Relaxed structures: Zn3Al2S5Se

One point defect at a time was put into Zn3Al2S5Se: Se-on-S antisite (site 1 of 3); Al-on-Zn antisite. The perfect cell has 33 atoms. Its lattice was held, and the atoms relaxed.

A neutral Se-on-S antisite (site 1 of 3) in Zn3Al2S5Se (R3), 33-atom cell, relaxed in r2SCAN (VASP):
33
Lattice="-6.6312 0 0 3.3156 -5.7428 0 0 0 18.3673" pbc="T T T"
Zn -1.182 -5.706 0.024
Zn 2.217 -3.913 0.024
Zn -1.035 -1.866 0.024
S -3.316 -1.914 0.733
S 0 -3.829 0.828
Se 0 0 1.05
Al -3.316 -1.914 3.02
Al 0 -3.829 3.104
S -4.481 -3.695 3.783
S -1.191 -2.033 3.783
S -4.275 -0.015 3.783
Zn -1.037 -5.684 6.112
Zn 2.126 -3.799 6.112
Zn -1.089 -2.002 6.112
S 0 0 6.834
S -3.316 -1.914 6.9
Se 0 -3.829 7.151
Al 0 0 9.127
Al -3.316 -1.914 9.173
S -4.278 -3.833 9.873
S -1.172 -1.788 9.873
S -4.496 -0.121 9.873
Zn -4.391 -3.705 12.201
Zn -1.227 -1.95 12.201
Zn -4.329 -0.087 12.201
S 0 -3.829 12.972
Se 0 0 13.028
Se -3.316 -1.914 13.291
Al 0 -3.829 15.272
Al 0 0 15.417
S -1.155 -5.609 16.06
S 2.119 -3.938 16.06
S -0.965 -1.938 16.06

A neutral Se-on-S antisite (site 1 of 3) in Zn3Al2S5Se (R3), 33-atom cell, relaxed in PBEsol (VASP):
33
Lattice="-6.5855 0 0 3.2927 -5.7032 0 0 0 18.2482" pbc="T T T"
Zn -1.176 -5.668 0.018
Zn 2.204 -3.888 0.018
Zn -1.028 -1.85 0.018
S -3.293 -1.901 0.721
S 0 -3.802 0.809
Se 0 0 1.071
Al -3.293 -1.901 3.01
Al 0 -3.802 3.093
S -4.42 -3.722 3.753
S -1.152 -1.967 3.753
S -4.306 -0.014 3.753
Zn -1.03 -5.642 6.072
Zn 2.108 -3.774 6.072
Zn -1.078 -1.99 6.072
S -3.293 -1.901 6.843
S 0 0 6.787
Se 0 -3.802 7.139
Al -3.293 -1.901 9.123
Al 0 0 9.081
S -4.311 -3.805 9.802
S -1.135 -1.83 9.802
S -4.433 -0.067 9.802
Zn -4.361 -3.673 12.117
Zn -1.224 -1.94 12.117
Zn -4.293 -0.09 12.117
S 0 -3.802 12.879
Se 0 0 12.93
Se -3.293 -1.901 13.238
Al 0 -3.802 15.179
Al 0 0 15.328
S -1.116 -5.623 15.947
S 2.135 -3.858 15.947
S -1.019 -1.925 15.947

A neutral Al-on-Zn antisite in Zn3Al2S5Se (R3), 33-atom cell, relaxed in r2SCAN (VASP):
33
Lattice="-6.6312 0 0 3.3156 -5.7428 0 0 0 18.3673" pbc="T T T"
Zn -1.051 -1.866 0.037
S -3.325 -1.916 0.73
S -0.001 -3.838 0.793
Se -3.32 -5.734 1.03
Al -3.317 -1.921 3.019
Al 0.003 -3.84 3.072
S -4.485 -3.702 3.783
S -1.186 -2.046 3.773
S -4.271 -0.017 3.783
Zn -1.017 -5.679 6.109
Zn 2.121 -3.799 6.11
Zn -1.073 -2.022 6.098
S -6.623 -0.01 6.831
S -3.297 -1.92 6.918
Se 0.007 -3.827 7.189
Al -3.291 -5.729 9.097
Al -3.328 -1.929 9.171
S -4.254 -3.85 9.905
S -4.5 -0.138 9.899
S -1.179 -1.75 9.975
Zn -4.334 -3.767 12.223
Zn -4.4 -0.062 12.214
Al -1.166 -1.868 12.261
S -0.019 -3.763 12.973
S -0.018 -0.039 13.057
Se -3.267 -1.889 13.281
Al -0.028 -3.824 15.302
Al -0.03 -0.016 15.382
S -1.177 -5.635 16.006
S 2.116 -3.929 16.002
S -1.004 -1.934 16.047
Zn -1.19 -5.723 18.363
Zn 2.223 -3.906 18.358

A neutral Al-on-Zn antisite in Zn3Al2S5Se (R3), 33-atom cell, relaxed in PBEsol (VASP):
33
Lattice="-6.5855 0 0 3.2927 -5.7032 0 0 0 18.2482" pbc="T T T"
Zn -1.043 -1.848 0.02
S -3.3 -1.902 0.72
S -0.002 -3.808 0.773
Se 3.289 -5.698 1.057
Al -3.294 -1.904 3.009
Al 0.003 -3.811 3.059
S -1.145 -1.975 3.738
S -4.424 -3.728 3.751
S -4.302 -0.012 3.754
Zn -1.061 -2.008 6.047
Zn -1.009 -5.63 6.069
Zn 2.102 -3.768 6.066
S -6.579 -0.005 6.773
S -3.274 -1.902 6.853
Se 0.006 -3.794 7.173
Al -3.268 -5.692 9.042
Al -3.303 -1.914 9.114
S -4.289 -3.823 9.827
S -4.433 -0.08 9.823
S -1.14 -1.792 9.9
Zn -4.307 -3.741 12.128
Zn -4.374 -0.078 12.122
Al -1.167 -1.864 12.192
S -0.011 -3.764 12.89
S -0.013 -0.024 12.971
Se -3.271 -1.885 13.239
Al -0.022 -3.803 15.222
Al -0.025 -0.012 15.306
S -1.133 -5.655 15.902
S 2.138 -3.845 15.901
S -1.063 -1.922 15.927
Zn -1.183 -5.684 18.246
Zn 2.211 -3.881 18.244
